Relaxed structures: F-43m CdSe(100) on P42/mnm GeO2(100)

4 cells of CdSe(100) on 6 of GeO2(100), with [01-1] along [001]; the film is strained by +1.8% and −0.2% in the plane and −1.1% along its normal. The learned potential PET-MAD placed the film on the substrate, for up to three pairs of terminations. DFT then relaxed up to 6 Å on each side of the interface, with the rest of the substrate held and the rest of the film rigid, and the same atoms of each slab alone.

The interface (32 Cd, 48 Ge, 96 O and 32 Se atoms), relaxed in r2SCAN+rVV10:
208
Lattice="8.6258 0 0 0 8.7991 0 0 0 56" pbc="T T F"
O 2.874 1.603 7.311
O 5.75 1.603 7.311
O 8.625 1.603 7.311
O 2.874 6.002 7.311
O 5.75 6.002 7.311
O 8.625 6.002 7.311
Ge 1.437 2.125 8.284
Ge 4.312 2.125 8.284
Ge 7.187 2.125 8.284
Ge 1.437 6.524 8.284
Ge 4.312 6.524 8.284
Ge 7.187 6.524 8.284
O 0 3.203 9.054
O 2.876 3.203 9.054
O 5.751 3.203 9.054
O 0 7.603 9.054
O 2.876 7.603 9.054
O 5.751 7.603 9.054
O 1.438 0.923 9.668
O 4.313 0.923 9.668
O 7.188 0.923 9.668
O 1.438 5.323 9.668
O 4.313 5.323 9.668
O 7.188 5.323 9.668
Ge 0 0.002 10.482
Ge 2.875 0.002 10.482
Ge 5.751 0.002 10.482
Ge 0 4.402 10.482
Ge 2.875 4.402 10.482
Ge 5.751 4.402 10.482
O 1.438 3.545 11.326
O 4.313 3.545 11.326
O 7.189 3.545 11.326
O 1.438 7.944 11.326
O 4.313 7.944 11.326
O 7.189 7.944 11.326
O 0 1.345 11.834
O 2.875 1.345 11.834
O 5.751 1.345 11.834
O 0 5.744 11.834
O 2.875 5.744 11.834
O 5.751 5.744 11.834
Ge 1.438 2.2 12.685
Ge 4.313 2.2 12.685
Ge 7.188 2.2 12.685
Ge 1.438 6.599 12.685
Ge 4.313 6.599 12.685
Ge 7.188 6.599 12.685
O 0 3.055 13.541
O 2.875 3.055 13.541
O 5.751 3.055 13.541
O 0 7.455 13.541
O 2.875 7.455 13.541
O 5.751 7.455 13.541
O 1.438 0.856 14.029
O 4.313 0.856 14.029
O 7.188 0.856 14.029
O 1.438 5.255 14.029
O 4.313 5.255 14.029
O 7.188 5.255 14.029
Ge 0 0 14.885
Ge 2.875 0 14.885
Ge 5.751 0 14.885
Ge 0 4.4 14.885
Ge 2.875 4.4 14.885
Ge 5.751 4.4 14.885
O 1.438 3.544 15.74
O 4.313 3.544 15.74
O 7.188 3.544 15.74
O 1.438 7.943 15.74
O 4.313 7.943 15.74
O 7.188 7.943 15.74
O 0 1.344 16.229
O 2.875 1.344 16.229
O 5.751 1.344 16.229
O 0 5.744 16.229
O 2.875 5.744 16.229
O 5.751 5.744 16.229
Ge 1.438 2.2 17.084
Ge 4.313 2.2 17.084
Ge 7.188 2.2 17.084
Ge 1.438 6.599 17.084
Ge 4.313 6.599 17.084
Ge 7.188 6.599 17.084
O 0 3.055 17.94
O 2.875 3.055 17.94
O 5.751 3.055 17.94
O 0 7.455 17.94
O 2.875 7.455 17.94
O 5.751 7.455 17.94
O 1.438 0.856 18.428
O 4.313 0.856 18.428
O 7.188 0.856 18.428
O 1.438 5.255 18.428
O 4.313 5.255 18.428
O 7.188 5.255 18.428
Ge 0 0 19.284
Ge 2.875 0 19.284
Ge 5.751 0 19.284
Ge 0 4.4 19.284
Ge 2.875 4.4 19.284
Ge 5.751 4.4 19.284
O 1.435 3.538 20.129
O 4.315 3.537 20.128
O 7.187 3.538 20.129
O 1.435 7.935 20.126
O 4.316 7.939 20.13
O 7.188 7.939 20.131
O 2.876 1.336 20.645
O 8.624 1.335 20.648
O 2.876 5.734 20.646
O 5.751 5.736 20.647
O 5.75 1.337 20.651
O 0 5.738 20.65
Ge 1.434 2.193 21.486
Ge 4.316 2.208 21.487
Ge 7.187 2.205 21.491
Ge 1.436 6.607 21.486
Ge 4.317 6.594 21.487
Ge 7.187 6.604 21.492
O 2.87 3.12 22.282
O 5.755 3.124 22.314
O 8.624 3.123 22.291
O 2.882 7.519 22.285
O 5.751 7.522 22.294
O 8.621 7.523 22.309
O 1.435 0.999 22.927
O 4.31 0.997 22.912
O 7.195 0.997 22.92
O 1.441 5.398 22.913
O 4.316 5.398 22.927
O 7.181 5.398 22.922
Ge 2.884 4.321 23.659
Ge 5.747 4.306 23.739
Ge 8.617 4.346 23.651
Ge 0.004 8.705 23.73
Ge 2.867 8.718 23.664
Ge 5.758 8.748 23.651
O 1.434 3.745 24.603
O 4.282 3.714 24.616
O 1.463 8.108 24.611
O 4.318 8.151 24.612
O 7.219 3.773 24.662
O 7.159 8.178 24.663
Cd 0.772 3.62 26.949
Cd 5.154 8.02 26.924
Se 5.142 1.698 27.139
Se 5.155 5.555 27.146
Se 0.78 6.097 27.148
Se 0.767 1.155 27.162
Cd 2.969 1.422 28.678
Cd 7.256 1.435 28.731
Cd 2.96 5.823 28.677
Cd 7.284 5.834 28.729
Se 2.948 3.624 30.191
Se 7.284 3.634 30.223
Se 2.975 8.022 30.192
Se 7.26 8.032 30.223
Cd 0.804 3.627 31.733
Cd 5.117 3.627 31.733
Cd 0.804 8.026 31.733
Cd 5.117 8.026 31.733
Se 0.804 1.427 33.214
Se 5.117 1.427 33.214
Se 0.804 5.827 33.214
Se 5.117 5.827 33.214
Cd 2.961 1.427 34.753
Cd 7.273 1.427 34.753
Cd 2.961 5.827 34.753
Cd 7.273 5.827 34.753
Se 2.961 3.627 36.235
Se 7.273 3.627 36.235
Se 2.961 8.027 36.235
Se 7.273 8.027 36.235
Cd 0.804 3.627 37.773
Cd 5.117 3.627 37.773
Cd 0.804 8.026 37.773
Cd 5.117 8.026 37.773
Se 0.804 1.427 39.255
Se 5.117 1.427 39.255
Se 0.804 5.827 39.255
Se 5.117 5.827 39.255
Cd 2.961 1.427 40.794
Cd 7.273 1.427 40.794
Cd 2.961 5.827 40.794
Cd 7.273 5.827 40.794
Se 2.961 3.627 42.275
Se 7.273 3.627 42.275
Se 2.961 8.027 42.275
Se 7.273 8.027 42.275
Cd 0.804 3.627 43.814
Cd 5.117 3.627 43.814
Cd 0.804 8.026 43.814
Cd 5.117 8.026 43.814
Se 0.799 1.416 45.291
Se 5.11 1.439 45.292
Se 0.797 5.839 45.292
Se 5.112 5.815 45.291
Cd 7.269 1.425 46.846
Cd 2.956 5.825 46.846
Cd 2.954 1.426 46.85
Cd 7.267 5.825 46.85
Se 2.663 3.627 48.372
Se 7.552 3.625 48.371
Se 3.239 8.024 48.371
Se 6.976 8.027 48.372
Cd 5.108 3.625 48.48
Cd 0.795 8.024 48.48

The strained slab of F-43m CdSe(100) alone (32 Cd and 32 Se atoms), relaxed in r2SCAN+rVV10:
64
Lattice="8.6258 0 0 0 8.7991 0 0 0 34.56" pbc="T T F"
Se 0.804 1.229 6.644
Cd 0.803 3.68 6.562
Se 5.114 5.626 6.646
Cd 5.115 8.078 6.565
Se 5.112 1.728 6.655
Se 0.801 6.128 6.652
Cd 2.954 1.469 8.217
Cd 7.276 1.469 8.21
Cd 2.961 5.869 8.213
Cd 7.268 5.867 8.217
Se 2.942 3.67 9.724
Se 7.279 3.666 9.724
Se 2.966 8.068 9.724
Se 7.256 8.07 9.722
Cd 0.799 3.664 11.251
Cd 5.112 3.664 11.251
Cd 0.799 8.064 11.251
Cd 5.112 8.064 11.251
Se 0.799 1.464 12.733
Se 5.112 1.464 12.733
Se 0.799 5.864 12.733
Se 5.112 5.864 12.733
Cd 2.955 1.464 14.271
Cd 7.268 1.464 14.271
Cd 2.955 5.864 14.271
Cd 7.268 5.864 14.271
Se 2.955 3.664 15.753
Se 7.268 3.664 15.753
Se 2.955 8.064 15.753
Se 7.268 8.064 15.753
Cd 0.799 3.664 17.291
Cd 5.112 3.664 17.291
Cd 0.799 8.064 17.291
Cd 5.112 8.064 17.291
Se 0.799 1.464 18.773
Se 5.112 1.464 18.773
Se 0.799 5.864 18.773
Se 5.112 5.864 18.773
Cd 2.955 1.464 20.312
Cd 7.268 1.464 20.312
Cd 2.955 5.864 20.312
Cd 7.268 5.864 20.312
Se 2.955 3.664 21.793
Se 7.268 3.664 21.793
Se 2.955 8.064 21.793
Se 7.268 8.064 21.793
Cd 0.799 3.664 23.332
Cd 5.112 3.664 23.332
Cd 0.799 8.064 23.332
Cd 5.112 8.064 23.332
Se 0.794 1.453 24.809
Se 5.104 1.476 24.811
Se 0.791 5.876 24.811
Se 5.107 5.853 24.809
Cd 2.949 1.463 26.368
Cd 7.263 1.462 26.364
Cd 2.95 5.862 26.364
Cd 7.262 5.862 26.368
Se 2.658 3.665 27.89
Se 7.547 3.662 27.889
Se 3.234 8.062 27.889
Se 6.971 8.064 27.89
Cd 5.102 3.662 27.998
Cd 0.789 8.061 27.998

The interface (32 Cd, 48 Ge, 96 O and 32 Se atoms), relaxed in r2SCAN+rVV10:
208
Lattice="8.6258 0 0 0 8.7991 0 0 0 56" pbc="T T F"
O 2.874 1.603 6.737
O 5.75 1.603 6.737
O 8.625 1.603 6.737
O 2.874 6.002 6.737
O 5.75 6.002 6.737
O 8.625 6.002 6.737
Ge 1.437 2.125 7.71
Ge 4.312 2.125 7.71
Ge 7.187 2.125 7.71
Ge 1.437 6.524 7.71
Ge 4.312 6.524 7.71
Ge 7.187 6.524 7.71
O 0 3.203 8.48
O 2.876 3.203 8.48
O 5.751 3.203 8.48
O 0 7.603 8.48
O 2.876 7.603 8.48
O 5.751 7.603 8.48
O 1.438 0.923 9.094
O 4.313 0.923 9.094
O 7.188 0.923 9.094
O 1.438 5.323 9.094
O 4.313 5.323 9.094
O 7.188 5.323 9.094
Ge 0 0.002 9.908
Ge 2.875 0.002 9.908
Ge 5.751 0.002 9.908
Ge 0 4.402 9.908
Ge 2.875 4.402 9.908
Ge 5.751 4.402 9.908
O 1.438 3.545 10.753
O 4.313 3.545 10.753
O 7.189 3.545 10.753
O 1.438 7.944 10.753
O 4.313 7.944 10.753
O 7.189 7.944 10.753
O 0 1.345 11.26
O 2.875 1.345 11.26
O 5.751 1.345 11.26
O 0 5.744 11.26
O 2.875 5.744 11.26
O 5.751 5.744 11.26
Ge 1.438 2.2 12.111
Ge 4.313 2.2 12.111
Ge 7.188 2.2 12.111
Ge 1.438 6.599 12.111
Ge 4.313 6.599 12.111
Ge 7.188 6.599 12.111
O 0 3.055 12.967
O 2.875 3.055 12.967
O 5.751 3.055 12.967
O 0 7.455 12.967
O 2.875 7.455 12.967
O 5.751 7.455 12.967
O 1.438 0.856 13.455
O 4.313 0.856 13.455
O 7.188 0.856 13.455
O 1.438 5.255 13.455
O 4.313 5.255 13.455
O 7.188 5.255 13.455
Ge 0 0 14.311
Ge 2.875 0 14.311
Ge 5.751 0 14.311
Ge 0 4.4 14.311
Ge 2.875 4.4 14.311
Ge 5.751 4.4 14.311
O 1.438 3.544 15.167
O 4.313 3.544 15.167
O 7.188 3.544 15.167
O 1.438 7.943 15.167
O 4.313 7.943 15.167
O 7.188 7.943 15.167
O 0 1.344 15.655
O 2.875 1.344 15.655
O 5.751 1.344 15.655
O 0 5.744 15.655
O 2.875 5.744 15.655
O 5.751 5.744 15.655
Ge 1.438 2.2 16.511
Ge 4.313 2.2 16.511
Ge 7.188 2.2 16.511
Ge 1.438 6.599 16.511
Ge 4.313 6.599 16.511
Ge 7.188 6.599 16.511
O 0 3.055 17.366
O 2.875 3.055 17.366
O 5.751 3.055 17.366
O 0 7.455 17.366
O 2.875 7.455 17.366
O 5.751 7.455 17.366
O 1.438 0.856 17.855
O 4.313 0.856 17.855
O 7.188 0.856 17.855
O 1.438 5.255 17.855
O 4.313 5.255 17.855
O 7.188 5.255 17.855
Ge 0 0 18.71
Ge 2.875 0 18.71
Ge 5.751 0 18.71
Ge 0 4.4 18.71
Ge 2.875 4.4 18.71
Ge 5.751 4.4 18.71
O 1.451 3.536 19.551
O 4.306 3.546 19.576
O 7.185 3.552 19.562
O 4.32 7.944 19.574
O 7.175 7.936 19.55
O 1.441 7.951 19.56
O 8.617 1.345 20.025
O 0.007 5.744 20.026
O 2.896 1.333 20.08
O 5.737 1.369 20.054
O 5.729 5.731 20.081
O 2.889 5.768 20.056
Ge 1.443 2.154 20.866
Ge 7.165 2.224 20.899
Ge 1.46 6.624 20.898
Ge 7.182 6.554 20.867
Ge 4.333 2.214 20.96
Ge 4.293 6.614 20.96
O 0.04 3.074 21.668
O 8.585 7.473 21.668
O 2.849 3.051 21.774
O 5.752 3.137 21.794
O 2.874 7.533 21.796
O 5.775 7.451 21.775
O 7.174 0.931 22.213
O 1.45 5.331 22.211
O 1.375 0.935 22.309
O 7.251 5.334 22.309
O 4.341 0.965 22.367
O 4.28 5.364 22.366
Ge 0.031 4.31 22.977
Ge 8.594 8.71 22.976
Ge 2.874 4.341 23.062
Ge 5.748 8.742 23.062
Ge 5.807 4.397 23.299
Ge 2.817 8.796 23.299
O 7.362 3.478 23.938
O 1.262 7.877 23.937
O 4.227 3.689 24.097
O 1.41 4.02 24.142
O 4.397 8.088 24.099
O 7.214 8.423 24.141
Se 2.454 1.439 25.24
Se 6.168 5.839 25.24
Cd 8.079 4.259 26.145
Cd 0.543 8.658 26.144
Cd 4.514 4.208 26.405
Cd 4.109 8.608 26.407
Se 8.608 2.227 27.679
Se 0.015 6.627 27.68
Se 4.466 2.149 27.937
Se 4.157 6.548 27.937
Cd 2.153 2.402 29.268
Cd 6.47 6.801 29.268
Cd 6.63 2.392 29.4
Cd 1.994 6.792 29.4
Se 2.155 0.179 30.813
Se 6.468 0.179 30.813
Se 2.155 4.579 30.813
Se 6.468 4.579 30.813
Cd 4.311 0.179 32.352
Cd 8.624 0.179 32.352
Cd 4.311 4.579 32.352
Cd 8.624 4.579 32.352
Se 4.311 2.379 33.834
Se 8.624 2.379 33.834
Se 4.311 6.779 33.834
Se 8.624 6.779 33.834
Cd 2.155 2.379 35.372
Cd 6.468 2.379 35.372
Cd 2.155 6.779 35.372
Cd 6.468 6.779 35.372
Se 2.155 0.179 36.854
Se 6.468 0.179 36.854
Se 2.155 4.579 36.854
Se 6.468 4.579 36.854
Cd 4.311 0.179 38.392
Cd 8.624 0.179 38.392
Cd 4.311 4.579 38.392
Cd 8.624 4.579 38.392
Se 4.311 2.379 39.874
Se 8.624 2.379 39.874
Se 4.311 6.779 39.874
Se 8.624 6.779 39.874
Cd 2.155 2.379 41.413
Cd 6.468 2.379 41.413
Cd 2.155 6.779 41.413
Cd 6.468 6.779 41.413
Se 2.155 0.179 42.894
Se 6.468 0.179 42.894
Se 2.155 4.579 42.894
Se 6.468 4.579 42.894
Cd 0.024 0.18 44.422
Cd 4.288 0.184 44.42
Cd 4.337 4.58 44.422
Cd 8.601 4.583 44.42
Se 4.311 2.381 45.928
Se 8.618 2.381 45.922
Se 4.305 6.781 45.922
Se 8.624 6.781 45.928
Cd 6.471 1.836 47.382
Cd 2.152 2.922 47.371
Cd 2.158 6.236 47.382
Cd 6.465 7.321 47.371
Se 6.448 0.173 49.244
Se 2.135 4.573 49.244

The strained slab of F-43m CdSe(100) alone (32 Cd and 32 Se atoms), relaxed in r2SCAN+rVV10:
64
Lattice="8.6258 0 0 0 8.7991 0 0 0 38.4" pbc="T T F"
Se 2.156 0.191 6.825
Se 6.466 4.588 6.825
Cd 0.516 0.2 8.703
Cd 3.794 0.217 8.704
Cd 4.827 4.613 8.702
Cd 8.104 4.602 8.704
Se 4.309 2.411 10.121
Se 8.623 2.399 10.118
Se 4.309 6.809 10.118
Se 8.621 6.8 10.121
Cd 2.151 2.418 11.663
Cd 6.467 2.38 11.662
Cd 2.154 6.779 11.662
Cd 6.464 6.817 11.663
Se 2.148 0.199 13.143
Se 6.461 0.199 13.143
Se 2.148 4.598 13.143
Se 6.461 4.598 13.143
Cd 4.304 0.199 14.681
Cd 8.617 0.199 14.681
Cd 4.304 4.598 14.681
Cd 8.617 4.598 14.681
Se 4.304 2.399 16.163
Se 8.617 2.399 16.163
Se 4.304 6.798 16.163
Se 8.617 6.798 16.163
Cd 2.148 2.399 17.702
Cd 6.461 2.399 17.702
Cd 2.148 6.798 17.702
Cd 6.461 6.798 17.702
Se 2.148 0.199 19.183
Se 6.461 0.199 19.183
Se 2.148 4.598 19.183
Se 6.461 4.598 19.183
Cd 4.304 0.199 20.722
Cd 8.617 0.199 20.722
Cd 4.304 4.598 20.722
Cd 8.617 4.598 20.722
Se 4.304 2.399 22.204
Se 8.617 2.399 22.204
Se 4.304 6.798 22.204
Se 8.617 6.798 22.204
Cd 2.148 2.399 23.742
Cd 6.461 2.399 23.742
Cd 2.148 6.798 23.742
Cd 6.461 6.798 23.742
Se 2.148 0.199 25.224
Se 6.461 0.199 25.224
Se 2.148 4.598 25.224
Se 6.461 4.598 25.224
Cd 4.281 0.203 26.75
Cd 8.594 4.603 26.75
Cd 0.017 0.2 26.752
Cd 4.33 4.599 26.752
Se 4.304 2.401 28.258
Se 8.611 2.401 28.252
Se 4.298 6.8 28.252
Se 8.617 6.8 28.258
Cd 6.464 1.856 29.711
Cd 2.145 2.941 29.7
Cd 2.151 6.255 29.711
Cd 6.458 7.341 29.7
Se 6.441 0.192 31.574
Se 2.128 4.592 31.574
